Relaxed surfaces of KC6 (P6/mmm)

Miller indices refer to the conventional cell with roughly a = 4.3 Å, c = 5.2 Å. A slab's termination, or an adsorbate's site, needn't be the most stable one. Unless it was free, the lattice is the bulk crystal's, which may come from another functional.

A (0001) slab (18 C and 3 K atoms), relaxed in r2SCAN with the first 7 atoms held:
21
Lattice="4.3042 0 0 -2.1521 3.7275 0 0 0 28.8137" pbc="T T F"
K 0 0 13.081
C 1.435 0 15.732
C 2.87 0 15.732
C -0.717 1.242 15.732
C 0.717 1.242 15.732
C -1.435 2.485 15.732
C 1.435 2.485 15.732
K 0 0 7.652
C 1.435 0 10.415
C 2.87 0 10.415
C -0.717 1.242 10.415
C 0.717 1.242 10.415
C -1.435 2.485 10.415
C 1.435 2.485 10.415
K 0 0 18.379
C 1.435 0 21.061
C 2.869 0 21.061
C -0.717 1.243 21.061
C 0.717 1.243 21.061
C -1.435 2.485 21.061
C 1.435 2.485 21.061

A (0001) slab (36 C and 6 K atoms), relaxed in r2SCAN:
42
Lattice="4.3042 0 0 0 7.4551 0 0 0 31.4644" pbc="T T F"
K 0 0 7.711
C 1.436 0 10.41
C 2.868 0 10.41
C 0.717 1.246 10.417
C 3.587 1.246 10.417
C 1.435 2.488 10.405
C 2.869 2.488 10.405
C 0.718 3.728 10.406
C 3.586 3.728 10.406
C 1.435 4.967 10.405
C 2.869 4.967 10.405
C 0.717 6.209 10.417
C 3.587 6.209 10.417
K 0 0 13.083
K 2.152 3.728 13.082
C 1.434 0 15.732
C 2.87 0 15.732
C 0.718 1.242 15.733
C 3.586 1.242 15.733
C 1.434 2.485 15.732
C 2.87 2.485 15.732
C 0.718 3.728 15.732
C 3.586 3.728 15.732
C 1.434 4.97 15.732
C 2.87 4.97 15.732
C 0.718 6.213 15.733
C 3.586 6.213 15.733
K 0 0 18.382
K 2.152 3.728 18.382
C 1.435 2.482 21.047
C 2.869 2.482 21.047
C 1.435 4.973 21.047
C 2.869 4.973 21.047
C 1.434 0 21.058
C 2.871 0 21.058
C 0.717 1.239 21.06
C 3.587 1.239 21.06
C 0.716 3.728 21.055
C 3.588 3.728 21.055
C 0.717 6.216 21.06
C 3.587 6.216 21.06
K 2.152 3.728 23.753
